Relaxed surfaces of MoAl7Ag8F32 (P-1)

Miller indices refer to the conventional cell with roughly a = 10.0 Å, b = 10.0 Å, c = 9.2 Å, alpha = 122.7°, beta = 57.3°, gamma = 89.7°. A slab's termination, or an adsorbate's site, needn't be the most stable one. Unless it was free, the lattice is the bulk crystal's, which may come from another functional.

A (001) slab (16 Ag, 14 Al, 64 F and 2 Mo atoms, net moment 6 μB), relaxed in r2SCAN with the first 24 atoms held:
96
Lattice="9.9239 0 0 0.0986 10.0222 0 0 0 26.1534" pbc="T T F"
F 8.015 2.496 11.764
F 4.404 5.074 11.81
F 7.511 8.108 11.755
F 2.536 3.194 11.869
F 9.907 4.52 11.861
F 3.214 7.47 11.885
F 5.064 9.559 11.868
F 9.245 0.094 12.074
Ag 7.082 0.455 13.004
Ag 0.349 2.276 13.05
Ag 2.235 5.424 13.034
Ag 5.46 7.276 12.957
Ag 4.719 2.872 13.104
Ag 7.911 4.693 13.15
Ag 2.932 9.747 13.119
Ag 9.631 7.895 13.197
F 5.748 5.055 14.079
F 0.665 0.074 14.344
F 5.086 0.628 14.292
F 2.533 1.955 14.285
F 0.103 5.611 14.286
F 1.953 7.701 14.268
F 6.977 2.653 14.39
F 7.58 7.063 14.398
Ag 7.705 4.776 7.612
Ag 2.82 9.772 7.677
Ag 4.719 2.671 7.823
Ag 9.796 7.6 7.796
F 0.57 9.845 8.162
F 4.872 0.365 8.421
F 6.973 2.634 8.376
F 9.967 5.355 8.409
F 7.524 6.95 8.405
F 2.552 1.982 8.547
F 5.482 4.889 8.452
F 2.115 7.595 8.53
F 8.873 1.63 9.529
F 8.443 8.89 9.532
F 3.583 3.94 9.699
F 4.023 6.489 9.71
F 1.032 3.509 9.823
F 5.981 8.502 9.76
F 8.399 4.095 9.886
F 3.489 9.078 9.985
Mo 9.9 0.011 10.149
Al 7.445 2.545 10.095
Al 4.977 5.031 10.146
Al 7.44 7.492 10.098
Al 2.523 2.574 10.221
Al 0.057 4.986 10.151
Al 2.618 7.463 10.224
Al 5.065 10.005 10.157
F 6.485 0.994 10.351
F 1.584 5.957 10.463
F 8.97 6.499 10.478
F 4.01 1.516 10.58
F 5.993 3.541 10.583
F 6.41 6.083 10.592
F 1.533 1.171 10.826
F 1.156 8.401 10.81
F 3.536 3.977 15.328
F 4.011 6.769 15.343
F 9 1.608 15.571
F 1.059 3.633 15.573
F 8.681 9.088 15.561
F 6.121 8.672 15.675
F 3.583 9.214 15.69
F 8.508 4.154 15.802
Al 2.546 2.574 15.932
Al 2.549 7.708 15.93
Al 0.092 0.118 16.007
Al 5.012 0.162 16.002
Mo 5.093 5.138 16.004
Al 0.102 5.166 15.996
Al 7.548 2.604 16.059
Al 7.651 7.679 16.055
F 1.678 6.093 16.169
F 6.594 1.054 16.267
F 4.036 1.64 16.331
F 9.11 6.669 16.393
F 1.144 8.682 16.444
F 1.485 1.209 16.454
F 6.12 3.518 16.624
F 6.648 6.281 16.622
F 2.516 3.167 17.607
F 3.052 7.576 17.623
F 9.51 0.26 17.702
F 0.196 4.784 17.732
F 7.568 8.221 17.749
F 5.125 9.816 17.745
F 8.019 2.515 17.778
F 4.597 5.326 17.991
Ag 0.35 2.478 18.331
Ag 5.296 7.571 18.357
Ag 7.287 0.372 18.541
Ag 2.348 5.399 18.476
